Relaxed point defects in LuMg7 (P-43m)

Each is one defect in a periodic cell, named by the atoms that it adds and removes. Nearby atoms may have rearranged, and its site needn't be the most stable one. Unless it was free, the lattice is the bulk crystal's, which may come from another functional.

One interstitial H atom (HLu4Mg28), relaxed in r2SCAN with the lattice free:
33
Lattice="9.1045 0 0 0 9.1045 0 0 0 9.1045" pbc="T T T"
Lu 1.197 1.196 1.185
Mg 5.663 1.163 1.153
Mg 7.944 3.445 1.153
Mg 3.464 3.463 1.163
Mg 5.645 5.643 1.163
Mg 1.165 5.661 1.153
Mg 3.447 7.942 1.153
Lu 7.912 7.91 1.185
Mg 7.944 1.163 3.434
Mg 5.664 3.443 3.432
Mg 3.445 5.663 3.432
Mg 1.165 7.942 3.434
Mg 3.464 1.174 3.452
Mg 1.176 3.463 3.452
Mg 7.933 5.643 3.452
Mg 5.645 7.932 3.452
Mg 5.645 1.174 5.632
Mg 7.933 3.463 5.632
Mg 1.176 5.643 5.632
Mg 3.464 7.932 5.632
Mg 1.165 1.163 5.65
Mg 3.445 3.443 5.652
Mg 5.664 5.663 5.652
Mg 7.944 7.942 5.65
Mg 3.447 1.163 7.932
Lu 7.912 1.196 7.899
Mg 1.165 3.445 7.932
Mg 5.645 3.463 7.921
Mg 3.464 5.643 7.921
Mg 7.944 5.661 7.932
Lu 1.197 7.91 7.899
Mg 5.663 7.942 7.932
H 0.002 0.001 9.094
